Relaxed crystal structures

Ho3ONSe2 (C2/m), relaxed in r2SCAN:
{"group": "C2/m", "cell": {"a": 15.401, "b": 3.865, "c": 9.653, "beta": 98.37}, "sites": [["Ho", "4i", 0.0486, 0, 0.2571], ["Ho", "4i", 0.1932, 0, 0.6754], ["Ho", "4i", 0.3935, 0, 0.0567], ["O", "4i", 0.4619, 0, 0.8631], ["N", "4i", 0.0942, 0, 0.8105], ["Se", "4i", 0.2148, 0, 0.1494], ["Se", "4i", 0.3697, 0, 0.5299]]}
